Relaxed structures from a DFT study of these cases:
- tetrakis(tert-butoxo)hafnium adsorbed on a full inhibitor layer of 3-hexyne (bound by hexyne → C6H9* + ½ H2; 3.2 per nm²) on bare Ru(0001)
- the reaction Hf(OtBu)4 → C16H35HfO4* + H* (by C-H scission; Hf(OtBu)4 = tetrakis(tert-butoxo)hafnium) at a full inhibitor layer of 3-hexyne (bound by hexyne → C6H9* + ½ H2; 3.2 per nm²) on bare Ru(0001)
- the reaction Hf(OtBu)4 → Hf(OtBu)3* + OtBu* (Hf(OtBu)4 = tetrakis(tert-butoxo)hafnium) at a full inhibitor layer of 3-hexyne (bound by hexyne → C6H9* + ½ H2; 3.2 per nm²) on bare Ru(0001)
- tetrakis(tert-butoxo)hafnium adsorbed on a full inhibitor layer of 3-hexyne (bound by hexyne → C6H9* + ½ H2; 3.2 per nm²), less one molecule per cell, on bare Ru(0001)
- the reaction Hf(OtBu)4 → C16H35HfO4* + H* (by C-H scission; Hf(OtBu)4 = tetrakis(tert-butoxo)hafnium) at a full inhibitor layer of 3-hexyne (bound by hexyne → C6H9* + ½ H2; 3.2 per nm²), less one molecule per cell, on bare Ru(0001)
- the reaction Hf(OtBu)4 → Hf(OtBu)3* + OtBu* (Hf(OtBu)4 = tetrakis(tert-butoxo)hafnium) at a full inhibitor layer of 3-hexyne (bound by hexyne → C6H9* + ½ H2; 3.2 per nm²), less one molecule per cell, on bare Ru(0001)

They can include metastable forms and reference structures, such as a clean host or a free molecule. Learned potentials proposed many of the starting structures, and made any amorphous part.

A slab (C46H81HfO4Ru100), relaxed in r2SCAN+rVV10 with the first 50 atoms held:
232
Lattice="13.485 0 0 -6.7425 11.6784 0 0 0 32.5" pbc="T T F"
Ru 0 1.557 6
Ru 2.697 1.557 6
Ru 5.394 1.557 6
Ru 8.091 1.557 6
Ru 10.788 1.557 6
Ru -1.349 3.893 6
Ru 1.348 3.893 6
Ru 4.045 3.893 6
Ru 6.742 3.893 6
Ru 9.439 3.893 6
Ru -2.697 6.229 6
Ru 0 6.229 6
Ru 2.697 6.229 6
Ru 5.394 6.229 6
Ru 8.091 6.229 6
Ru -4.046 8.564 6
Ru -1.349 8.564 6
Ru 1.348 8.564 6
Ru 4.045 8.564 6
Ru 6.742 8.564 6
Ru -5.394 10.9 6
Ru -2.697 10.9 6
Ru 0 10.9 6
Ru 2.697 10.9 6
Ru 5.394 10.9 6
Ru 1.348 0.779 8.126
Ru 4.045 0.779 8.126
Ru 6.742 0.779 8.126
Ru 9.439 0.779 8.126
Ru 12.136 0.779 8.126
Ru 0 3.114 8.126
Ru 2.697 3.114 8.126
Ru 5.394 3.114 8.126
Ru 8.091 3.114 8.126
Ru 10.788 3.114 8.126
Ru -1.349 5.45 8.126
Ru 1.348 5.45 8.126
Ru 4.045 5.45 8.126
Ru 6.742 5.45 8.126
Ru 9.439 5.45 8.126
Ru -2.697 7.786 8.126
Ru 0 7.786 8.126
Ru 2.697 7.786 8.126
Ru 5.394 7.786 8.126
Ru 8.091 7.786 8.126
Ru -4.046 10.121 8.126
Ru -1.349 10.121 8.126
Ru 1.348 10.121 8.126
Ru 4.045 10.121 8.126
Ru 6.742 10.121 8.126
Ru -0.01 1.551 10.237
Ru 10.79 1.559 10.233
Ru -1.354 3.889 10.235
Ru 1.343 3.903 10.201
Ru 4.045 3.878 10.226
Ru 9.439 3.906 10.232
Ru 0.001 6.24 10.247
Ru 2.701 6.211 10.239
Ru -4.045 8.558 10.213
Ru -1.34 8.57 10.236
Ru 1.356 8.568 10.239
Ru 4.039 8.56 10.235
Ru -2.7 10.897 10.246
Ru 0.01 10.907 10.233
Ru 2.697 10.919 10.248
Ru 5.396 10.894 10.242
Ru 2.702 1.568 10.252
Ru 5.407 1.574 10.254
Ru 8.094 1.559 10.251
Ru 6.73 3.878 10.255
Ru -2.695 6.242 10.262
Ru 5.385 6.208 10.269
Ru 8.098 6.235 10.267
Ru 6.74 8.572 10.252
Ru -5.388 10.882 10.252
Ru 4.007 0.749 12.279
Ru 1.365 0.756 12.272
Ru 2.693 3.076 12.322
Ru 8.072 3.131 12.335
Ru 10.744 3.195 12.343
Ru 1.326 5.442 12.267
Ru -1.31 5.467 12.287
Ru 6.75 5.483 12.299
Ru 2.663 7.726 12.349
Ru -2.619 7.758 12.349
Ru 5.437 7.777 12.287
Ru -1.344 10.125 12.263
Ru 1.309 10.14 12.348
Ru 6.725 10.151 12.289
Ru 6.78 0.73 12.388
Ru 12.142 0.729 12.382
Ru 9.476 0.826 12.355
Ru 0.035 3.14 12.353
Ru 4.041 5.51 12.39
Ru 9.476 5.51 12.364
Ru 8.003 7.749 12.38
Ru -0.001 7.778 12.351
Ru -4.033 10.142 12.365
Ru 4.059 10.112 12.386
Ru 5.41 3.113 12.724
C -1.295 2.285 13.781
C -4.099 8.5 13.777
C 2.644 9.206 13.806
C 10.895 1.739 13.885
C -3.957 7.095 13.917
C 1.343 8.646 13.906
C 4.227 4.201 14.045
C 6.462 1.975 14.084
C 3.572 2.979 14.115
C 7.129 3.186 14.141
C -0.262 2.969 14.489
C -4.089 9.751 14.497
C 3.703 9.837 14.53
H 5.309 0.262 14.584
C 6.3 0.71 14.645
C 4.282 5.494 14.597
H 7.262 9.927 14.665
H -1.421 4.75 14.839
H 5.265 5.922 14.788
H 5.059 8.169 14.849
H 0.51 2.33 14.916
H -1.335 8.057 14.911
H 2.765 1.25 15.041
H -3.156 9.978 15.015
H 3.421 10.78 14.987
H 7.281 5.081 15.106
H -0.906 9.75 15.093
H 9.453 0.873 15.204
H 9.62 5.383 15.196
H 2.239 5.515 15.228
C -5.324 10.224 15.221
C 10.323 1.523 15.268
C 3.355 2.125 15.335
C -0.604 4.185 15.307
C 9.662 6.47 15.29
C 0.767 8.386 15.296
H -5.345 11.314 15.317
C 7.341 4.021 15.369
H 0.246 4.864 15.409
C 4.666 9.049 15.375
C 3.19 5.97 15.513
H 3.079 7.048 15.454
H 0.893 7.324 15.522
C -0.701 8.746 15.475
H 1.064 11.07 15.499
H 9.941 2.492 15.615
H 4.317 1.736 15.685
H 8.387 3.869 15.663
H -2.815 6.696 15.659
H 5.516 9.662 15.669
H 11.89 0.137 15.84
C 7.145 0.209 15.791
H 7.652 7.115 15.819
H 1.378 8.934 16.026
H 7.759 1.011 16.2
H 1.81 3.415 16.186
H -5.408 9.793 16.229
C 11.332 0.969 16.274
H -0.93 3.907 16.317
C 8.627 6.974 16.296
H 4.183 8.7 16.296
H 5.41 3.971 16.361
C 2.68 2.844 16.505
H -0.986 8.71 16.531
H 12.059 1.729 16.565
C 6.45 3.722 16.569
H 3.399 5.71 16.558
H -0.243 11.516 16.593
H -4.556 7.937 16.712
H 6.494 2.669 16.853
H 3.368 3.532 16.998
H 8.506 6.268 17.12
H 10.826 0.617 17.177
H 2.352 2.11 17.243
H -3.413 10.898 17.178
H -1.118 6.27 17.316
H 6.779 4.315 17.426
H 10.45 4.629 17.351
H 5.759 6.58 17.558
H -5.797 11.322 17.904
H 5.969 8.279 18.012
H 3.924 0.54 18.202
C -3.069 11.154 18.182
H 11.356 3.453 18.32
H -0.095 5.167 18.252
C -0.843 5.96 18.326
C 5.496 7.337 18.3
H 4.412 7.472 18.284
C 10.713 4.334 18.369
H -2.163 10.581 18.393
H -0.397 6.815 18.839
H 9.796 4.064 18.898
C -5.448 11.556 18.911
H 1.427 0.959 18.991
C -2.077 5.488 19.09
O -2.985 6.57 19.16
O -4.399 9.43 19.155
C -4.144 10.823 19.215
H 5.648 4.806 19.36
H -6.217 11.252 19.624
O 7.38 6.779 19.655
C 5.968 6.917 19.687
Hf -4.395 7.65 19.911
H 4.277 5.632 20.119
C 5.367 5.573 20.083
H 6.063 8.943 20.436
H -0.988 4.245 20.502
C -1.696 5.077 20.51
C -3.66 11.174 20.62
H 3.301 0.562 20.702
C 5.606 7.989 20.714
H 4.525 8.132 20.774
H -2.754 10.613 20.86
H -1.24 5.92 21.032
H -2.586 4.767 21.064
H 5.733 5.272 21.067
H -4.426 10.917 21.354
H 5.972 7.701 21.702
O -4.107 7.804 21.796
H 9.051 5.492 23.031
H 7.543 6.416 23.093
C -4.156 7.627 23.199
H -2.225 6.661 23.264
H -2.166 8.422 23.449
H 7.621 8.934 23.392
C 8.555 6.346 23.496
H -4.301 9.747 23.579
C -2.724 7.522 23.713
C -4.859 8.837 23.806
H 8.491 6.167 24.571
H -2.707 7.407 24.798
H -4.937 8.738 24.89

A slab (C46H81HfO4Ru100), relaxed in r2SCAN+rVV10 with the first 50 atoms held:
232
Lattice="13.485 0 0 -6.7425 11.6784 0 0 0 32.5" pbc="T T F"
Ru 0 1.557 6
Ru 2.697 1.557 6
Ru 5.394 1.557 6
Ru 8.091 1.557 6
Ru 10.788 1.557 6
Ru -1.349 3.893 6
Ru 1.348 3.893 6
Ru 4.045 3.893 6
Ru 6.742 3.893 6
Ru 9.439 3.893 6
Ru -2.697 6.229 6
Ru 0 6.229 6
Ru 2.697 6.229 6
Ru 5.394 6.229 6
Ru 8.091 6.229 6
Ru -4.046 8.564 6
Ru -1.349 8.564 6
Ru 1.348 8.564 6
Ru 4.045 8.564 6
Ru 6.742 8.564 6
Ru -5.394 10.9 6
Ru -2.697 10.9 6
Ru 0 10.9 6
Ru 2.697 10.9 6
Ru 5.394 10.9 6
Ru 1.348 0.779 8.126
Ru 4.045 0.779 8.126
Ru 6.742 0.779 8.126
Ru 9.439 0.779 8.126
Ru 12.136 0.779 8.126
Ru 0 3.114 8.126
Ru 2.697 3.114 8.126
Ru 5.394 3.114 8.126
Ru 8.091 3.114 8.126
Ru 10.788 3.114 8.126
Ru -1.349 5.45 8.126
Ru 1.348 5.45 8.126
Ru 4.045 5.45 8.126
Ru 6.742 5.45 8.126
Ru 9.439 5.45 8.126
Ru -2.697 7.786 8.126
Ru 0 7.786 8.126
Ru 2.697 7.786 8.126
Ru 5.394 7.786 8.126
Ru 8.091 7.786 8.126
Ru -4.046 10.121 8.126
Ru -1.349 10.121 8.126
Ru 1.348 10.121 8.126
Ru 4.045 10.121 8.126
Ru 6.742 10.121 8.126
Ru -0.01 1.55 10.237
Ru 10.79 1.559 10.233
Ru -1.354 3.889 10.236
Ru 1.343 3.902 10.2
Ru 4.045 3.878 10.226
Ru 9.438 3.907 10.233
Ru 0 6.24 10.246
Ru 2.702 6.21 10.238
Ru -4.045 8.558 10.212
Ru -1.339 8.57 10.235
Ru 1.357 8.568 10.239
Ru 4.039 8.559 10.234
Ru -2.701 10.897 10.246
Ru 0.01 10.907 10.233
Ru 2.696 10.919 10.248
Ru 5.396 10.894 10.243
Ru 2.702 1.568 10.251
Ru 5.407 1.574 10.254
Ru 8.094 1.559 10.252
Ru 6.73 3.878 10.256
Ru -2.694 6.242 10.262
Ru 5.386 6.208 10.269
Ru 8.098 6.236 10.268
Ru 6.741 8.572 10.251
Ru -5.389 10.882 10.251
Ru 4.007 0.75 12.279
Ru 1.365 0.755 12.273
Ru 2.691 3.076 12.322
Ru 8.072 3.13 12.337
Ru 10.745 3.191 12.343
Ru 1.326 5.442 12.266
Ru -1.31 5.468 12.287
Ru 6.749 5.483 12.3
Ru 2.664 7.723 12.347
Ru -2.618 7.757 12.348
Ru 5.439 7.778 12.288
Ru -1.343 10.125 12.263
Ru 1.31 10.14 12.35
Ru 6.725 10.151 12.289
Ru 6.779 0.728 12.387
Ru 12.147 0.728 12.381
Ru 9.479 0.827 12.357
Ru 0.034 3.142 12.353
Ru 4.042 5.509 12.387
Ru 9.474 5.513 12.363
Ru -0.001 7.778 12.35
Ru 8.004 7.751 12.381
Ru -4.033 10.142 12.359
Ru 4.06 10.111 12.384
Ru 5.412 3.111 12.725
C -1.3 2.305 13.777
C -4.089 8.507 13.774
C 2.65 9.198 13.803
C 10.904 1.725 13.885
C -3.96 7.1 13.915
C 1.348 8.639 13.904
C 4.228 4.197 14.042
C 6.465 1.968 14.084
C 3.562 2.981 14.116
C 7.129 3.181 14.144
C -0.273 2.993 14.491
C -4.059 9.76 14.491
C 3.714 9.817 14.527
H 5.322 0.25 14.602
C 6.313 0.7 14.644
C 4.288 5.49 14.594
H 7.303 9.892 14.746
H -1.418 4.79 14.814
H 5.272 5.913 14.787
H 5.063 8.139 14.801
H 0.495 2.355 14.927
H -1.312 8.025 14.884
H 2.754 1.255 15.046
H -3.114 9.981 14.987
H 3.441 10.755 14.999
H 7.278 5.071 15.121
H -0.907 9.714 15.144
H 9.484 0.846 15.216
H 9.596 5.392 15.199
H 2.245 5.509 15.224
C -5.271 10.254 15.237
C 10.35 1.5 15.274
C 3.347 2.129 15.336
C -0.624 4.21 15.304
C 9.649 6.479 15.291
C 0.782 8.365 15.295
C 4.692 9.018 15.343
H -5.324 11.347 15.251
C 7.336 4.009 15.377
H 0.233 4.875 15.438
H 3.084 7.043 15.449
H 1.126 11.082 15.438
C 3.196 5.965 15.509
H 0.927 7.304 15.515
C -0.689 8.697 15.481
H 9.968 2.465 15.631
H 5.553 9.627 15.611
H 4.31 1.739 15.678
H 8.38 3.853 15.678
H -2.827 6.697 15.662
H 11.918 0.106 15.824
C 7.19 0.195 15.764
H 7.641 7.133 15.807
H 1.386 8.92 16.025
H 7.788 1.004 16.182
H 1.805 3.416 16.199
C 11.372 0.944 16.263
H -0.989 3.932 16.301
H 5.392 3.925 16.336
C 8.615 6.997 16.29
H 4.24 8.666 16.28
H -5.285 9.905 16.278
H 12.108 1.699 16.54
C 2.68 2.848 16.512
H -0.978 8.607 16.533
C 6.432 3.701 16.567
H 3.406 5.706 16.554
H -0.167 11.463 16.57
H -4.566 7.966 16.69
H 6.495 2.65 16.858
H 3.369 3.541 16.996
H -2.331 10.652 16.988
H 8.496 6.304 17.125
H 10.878 0.598 17.175
H 2.363 2.118 17.26
H 10.268 4.507 17.274
H 6.727 4.308 17.426
H -3.825 11.5 17.403
H 5.841 6.945 17.546
H -1.355 6.165 17.553
C -2.806 11.293 17.733
H 4.485 0.559 17.785
H 6.571 9.361 17.76
H 11.116 3.238 18.175
C 10.457 4.103 18.27
H 4.285 7.284 18.325
H -0.369 4.974 18.42
C -1.136 5.744 18.537
C 5.33 7.021 18.508
H 5.016 9.783 18.493
H 9.507 3.77 18.695
C 6.027 9.428 18.704
H -0.924 9.61 18.8
O -3.55 9.384 18.949
H 5.362 6.044 18.995
C -2.823 10.597 19.086
C -2.407 5.175 19.163
H -0.735 6.539 19.172
O -3.341 6.225 19.297
H 6.529 10.162 19.34
C 6.007 8.066 19.391
C -1.405 10.258 19.537
O 7.343 7.658 19.613
H -0.8 11.16 19.652
H 2.195 0.004 19.8
Hf -4.241 7.826 19.869
C -3.526 11.469 20.123
H 3.741 0.74 20.26
H -1.399 3.788 20.498
H -1.433 9.733 20.496
C -2.114 4.611 20.551
H 4.26 8.449 20.623
C 5.306 8.157 20.743
H 10.449 4.244 21.007
H -3.565 10.949 21.083
H -1.699 5.393 21.191
H 5.342 7.192 21.251
H 5.802 8.899 21.372
O -3.878 8.1 21.728
C -3.901 8.119 23.142
H 8.621 6.19 23.249
H 7.449 8.415 23.219
H -2.569 9.818 23.243
H -5.096 9.917 23.193
H -3.095 6.12 23.296
H -1.749 8.248 23.267
C 9.517 6.678 23.639
C -2.622 8.797 23.624
C -5.132 8.9 23.59
H 9.485 6.641 24.73
H -2.589 8.832 24.715
H 8.297 8.955 24.679

A slab (C30H45Ru100), relaxed in r2SCAN+rVV10 with the first 50 atoms held:
175
Lattice="13.485 0 0 -6.7425 11.6784 0 0 0 25" pbc="T T F"
Ru 0 1.557 6
Ru 2.697 1.557 6
Ru 5.394 1.557 6
Ru 8.091 1.557 6
Ru 10.788 1.557 6
Ru -1.349 3.893 6
Ru 1.348 3.893 6
Ru 4.045 3.893 6
Ru 6.742 3.893 6
Ru 9.439 3.893 6
Ru -2.697 6.229 6
Ru 0 6.229 6
Ru 2.697 6.229 6
Ru 5.394 6.229 6
Ru 8.091 6.229 6
Ru -4.046 8.564 6
Ru -1.349 8.564 6
Ru 1.348 8.564 6
Ru 4.045 8.564 6
Ru 6.742 8.564 6
Ru -5.394 10.9 6
Ru -2.697 10.9 6
Ru 0 10.9 6
Ru 2.697 10.9 6
Ru 5.394 10.9 6
Ru 1.348 0.779 8.126
Ru 4.045 0.779 8.126
Ru 6.742 0.779 8.126
Ru 9.439 0.779 8.126
Ru 12.136 0.779 8.126
Ru 0 3.114 8.126
Ru 2.697 3.114 8.126
Ru 5.394 3.114 8.126
Ru 8.091 3.114 8.126
Ru 10.788 3.114 8.126
Ru -1.349 5.45 8.126
Ru 1.348 5.45 8.126
Ru 4.045 5.45 8.126
Ru 6.742 5.45 8.126
Ru 9.439 5.45 8.126
Ru -2.697 7.786 8.126
Ru 0 7.786 8.126
Ru 2.697 7.786 8.126
Ru 5.394 7.786 8.126
Ru 8.091 7.786 8.126
Ru -4.046 10.121 8.126
Ru -1.349 10.121 8.126
Ru 1.348 10.121 8.126
Ru 4.045 10.121 8.126
Ru 6.742 10.121 8.126
Ru -0.01 1.551 10.239
Ru 8.094 1.559 10.249
Ru 10.79 1.558 10.232
Ru -1.352 3.889 10.236
Ru 1.341 3.901 10.202
Ru 4.044 3.877 10.225
Ru 9.437 3.907 10.231
Ru 0 6.24 10.246
Ru 2.701 6.21 10.237
Ru -4.045 8.559 10.214
Ru -1.34 8.571 10.235
Ru 1.358 8.568 10.237
Ru 4.039 8.56 10.235
Ru -2.701 10.896 10.248
Ru 0.012 10.906 10.234
Ru 2.698 10.918 10.248
Ru 5.396 10.894 10.243
Ru 2.702 1.569 10.252
Ru 5.408 1.573 10.254
Ru 6.729 3.878 10.256
Ru -2.694 6.242 10.261
Ru 5.385 6.209 10.269
Ru 8.097 6.236 10.268
Ru 6.741 8.572 10.253
Ru -5.388 10.882 10.252
Ru 4.008 0.75 12.28
Ru 1.365 0.756 12.274
Ru 2.691 3.076 12.324
Ru 8.074 3.133 12.334
Ru 10.744 3.194 12.339
Ru 1.325 5.443 12.267
Ru -1.31 5.468 12.287
Ru 6.749 5.483 12.299
Ru 2.664 7.725 12.347
Ru -2.62 7.759 12.347
Ru -0.001 7.778 12.347
Ru 5.438 7.776 12.288
Ru -1.342 10.126 12.263
Ru 1.312 10.139 12.348
Ru 6.725 10.151 12.289
Ru 6.783 0.728 12.387
Ru 12.147 0.729 12.382
Ru 9.477 0.825 12.354
Ru 0.031 3.14 12.363
Ru 4.039 5.508 12.384
Ru 9.473 5.511 12.361
Ru 8.006 7.751 12.384
Ru -4.032 10.141 12.366
Ru 4.063 10.109 12.392
Ru 5.412 3.11 12.716
C -1.313 2.303 13.785
C -4.091 8.502 13.784
C 2.659 9.197 13.808
C 10.889 1.728 13.874
C -3.952 7.096 13.917
C 1.354 8.646 13.902
C 4.214 4.182 14.032
C 6.475 1.981 14.078
C 3.57 2.956 14.114
C 7.127 3.2 14.139
C -0.292 2.992 14.506
C -4.067 9.756 14.501
C 3.721 9.811 14.54
H 5.319 0.272 14.573
C 6.312 0.714 14.635
C 4.272 5.479 14.582
H 7.291 9.905 14.724
H -1.424 4.798 14.805
H 5.259 5.892 14.781
H 5.079 8.141 14.823
H 0.473 2.354 14.945
H -1.324 8.058 14.901
H 2.776 1.221 15.033
H -3.126 9.979 15.007
H 3.445 10.749 15.01
H 7.262 5.095 15.108
H -0.89 9.746 15.106
H 9.446 0.822 15.158
C 10.293 1.5 15.244
H 9.613 5.37 15.181
H 2.238 5.482 15.247
C -5.287 10.248 15.238
C 3.36 2.097 15.332
C -0.641 4.217 15.311
C 9.692 6.454 15.281
C 0.779 8.375 15.289
H -5.328 11.34 15.274
C 7.319 4.035 15.371
H 0.221 4.874 15.443
H 3.06 7.031 15.424
C 4.692 9.011 15.367
C 3.188 5.956 15.505
H 0.903 7.311 15.504
C -0.687 8.737 15.473
H 1.058 11.065 15.513
H 9.869 2.456 15.574
H -2.765 6.642 15.612
H 4.325 1.714 15.678
H 8.359 3.884 15.686
H 5.544 9.625 15.655
C 7.145 0.215 15.792
H 11.879 0.157 15.86
H 7.704 7.063 15.919
H 1.392 8.915 16.022
H 7.764 1.014 16.199
H 1.788 3.339 16.207
C 11.291 0.978 16.275
H 5.358 3.906 16.288
H -1.019 3.956 16.31
C 8.714 6.977 16.33
H 4.225 8.648 16.293
H -5.333 9.878 16.271
C 2.684 2.8 16.511
C 6.4 3.727 16.548
H -0.968 8.687 16.529
H 11.99 1.757 16.578
H 3.42 5.723 16.552
H -0.25 11.534 16.594
H -4.473 7.967 16.676
H 6.493 2.689 16.87
H 3.357 3.516 16.984
H 10.773 0.619 17.167
H 8.679 6.312 17.195
H 2.399 2.062 17.264
H 6.65 4.367 17.398

A slab (C30H45Ru100), relaxed in r2SCAN+rVV10 with the first 50 atoms held:
175
Lattice="13.485 0 0 -6.7425 11.6784 0 0 0 25" pbc="T T F"
Ru 0 1.557 6
Ru 2.697 1.557 6
Ru 5.394 1.557 6
Ru 8.091 1.557 6
Ru 10.788 1.557 6
Ru -1.349 3.893 6
Ru 1.348 3.893 6
Ru 4.045 3.893 6
Ru 6.742 3.893 6
Ru 9.439 3.893 6
Ru -2.697 6.229 6
Ru 0 6.229 6
Ru 2.697 6.229 6
Ru 5.394 6.229 6
Ru 8.091 6.229 6
Ru -4.046 8.564 6
Ru -1.349 8.564 6
Ru 1.348 8.564 6
Ru 4.045 8.564 6
Ru 6.742 8.564 6
Ru -5.394 10.9 6
Ru -2.697 10.9 6
Ru 0 10.9 6
Ru 2.697 10.9 6
Ru 5.394 10.9 6
Ru 1.348 0.779 8.126
Ru 4.045 0.779 8.126
Ru 6.742 0.779 8.126
Ru 9.439 0.779 8.126
Ru 12.136 0.779 8.126
Ru 0 3.114 8.126
Ru 2.697 3.114 8.126
Ru 5.394 3.114 8.126
Ru 8.091 3.114 8.126
Ru 10.788 3.114 8.126
Ru -1.349 5.45 8.126
Ru 1.348 5.45 8.126
Ru 4.045 5.45 8.126
Ru 6.742 5.45 8.126
Ru 9.439 5.45 8.126
Ru -2.697 7.786 8.126
Ru 0 7.786 8.126
Ru 2.697 7.786 8.126
Ru 5.394 7.786 8.126
Ru 8.091 7.786 8.126
Ru -4.046 10.121 8.126
Ru -1.349 10.121 8.126
Ru 1.348 10.121 8.126
Ru 4.045 10.121 8.126
Ru 6.742 10.121 8.126
Ru -0.012 1.565 10.24
Ru 5.409 1.573 10.244
Ru 8.086 1.554 10.236
Ru 10.798 1.562 10.236
Ru -1.34 3.894 10.249
Ru 1.342 3.903 10.212
Ru 4.047 3.877 10.226
Ru 9.443 3.899 10.221
Ru -2.707 6.236 10.238
Ru 2.702 6.211 10.241
Ru 8.09 6.235 10.245
Ru -4.044 8.555 10.235
Ru -1.344 8.568 10.239
Ru 1.356 8.566 10.238
Ru 4.041 8.556 10.23
Ru 6.74 8.571 10.247
Ru -2.692 10.894 10.25
Ru 0 10.9 10.239
Ru 2.699 10.907 10.235
Ru 5.403 10.895 10.231
Ru 2.698 1.579 10.26
Ru 6.725 3.877 10.252
Ru -0.006 6.24 10.26
Ru 5.386 6.212 10.267
Ru -5.403 10.886 10.257
Ru 1.368 0.733 12.274
Ru 4.004 0.742 12.279
Ru 9.448 0.78 12.295
Ru 2.716 3.075 12.331
Ru 8.095 3.124 12.302
Ru 10.782 3.122 12.318
Ru 1.311 5.444 12.275
Ru -1.32 5.464 12.304
Ru 6.766 5.49 12.289
Ru 9.448 5.452 12.337
Ru 0.01 7.778 12.331
Ru 5.425 7.77 12.281
Ru -1.376 10.11 12.277
Ru 1.318 10.136 12.344
Ru 6.748 10.142 12.288
Ru -4.018 10.173 12.282
Ru 6.775 0.721 12.379
Ru 12.123 0.757 12.386
Ru 0.053 3.136 12.405
Ru 4.046 5.504 12.385
Ru 2.663 7.733 12.368
Ru -2.67 7.801 12.391
Ru 8.047 7.81 12.404
Ru 4.066 10.126 12.357
Ru 5.447 3.117 12.707
C 1.419 8.722 13.925
C 2.73 9.194 13.853
C -1.036 1.991 13.968
C 11.061 1.959 13.969
C 4.221 4.165 14.026
C -3.214 6.373 13.979
C -3.951 7.549 13.98
C 6.534 2.02 14.083
C 3.626 2.915 14.115
C 7.194 3.233 14.103
C 3.819 9.86 14.494
H 5.383 0.302 14.557
C 6.374 0.744 14.621
C 0.052 2.571 14.624
C 4.273 5.463 14.575
H 5.152 8.175 14.642
H -4.953 9.308 14.642
H 0.967 1.99 14.671
C 8.514 8.219 14.653
H 9.415 0.895 14.811
H -1.399 5.56 14.754
H 5.259 5.868 14.793
H 7.188 5.197 14.899
H 3.547 10.78 14.999
H 2.802 1.239 15.139
C 10.195 1.594 15.141
C -2.394 5.855 15.124
H -0.258 9.092 15.146
C 7.423 4.181 15.24
H 2.21 5.58 15.172
H 0.243 7.429 15.161
C 0.631 8.453 15.2
C 4.903 9.094 15.195
H 5.818 9.688 15.267
C 3.476 2.075 15.356
H 9.633 2.49 15.427
H 8.505 4.219 15.42
H 3.132 7.064 15.377
H 1.198 11.125 15.358
H 10.634 4.916 15.462
C 3.184 5.983 15.465
H 4.438 1.616 15.592
C 7.225 0.18 15.729
H 0.391 4.433 15.703
H 6.76 7.496 15.737
C -0.183 3.506 15.783
H -1.234 3.769 15.848
C 7.839 7.599 15.853
H -1.943 7.809 15.94
H 11.678 0.284 16.046
H 8.248 6.61 16.054
H 7.783 0.961 16.246
H 4.608 8.791 16.211
C 10.943 1.032 16.348
H 5.604 3.849 16.344
C -2.237 6.821 16.295
H 2.159 3.472 16.387
C 6.676 3.869 16.526
H 3.366 5.734 16.519
C 1.337 8.678 16.539
H 1.915 9.601 16.548
H -0.149 11.351 16.464
C 3.009 2.833 16.598
H 0.098 3.021 16.723
H 8.009 8.222 16.738
H -3.173 6.931 16.843
H 2.011 7.862 16.791
H 11.479 1.822 16.874
H 6.967 2.897 16.931
H 3.8 3.463 17.002
H -1.476 6.461 16.992
H 10.248 0.57 17.055
H 6.879 4.628 17.286
H 0.589 8.743 17.333
H 2.72 2.124 17.377
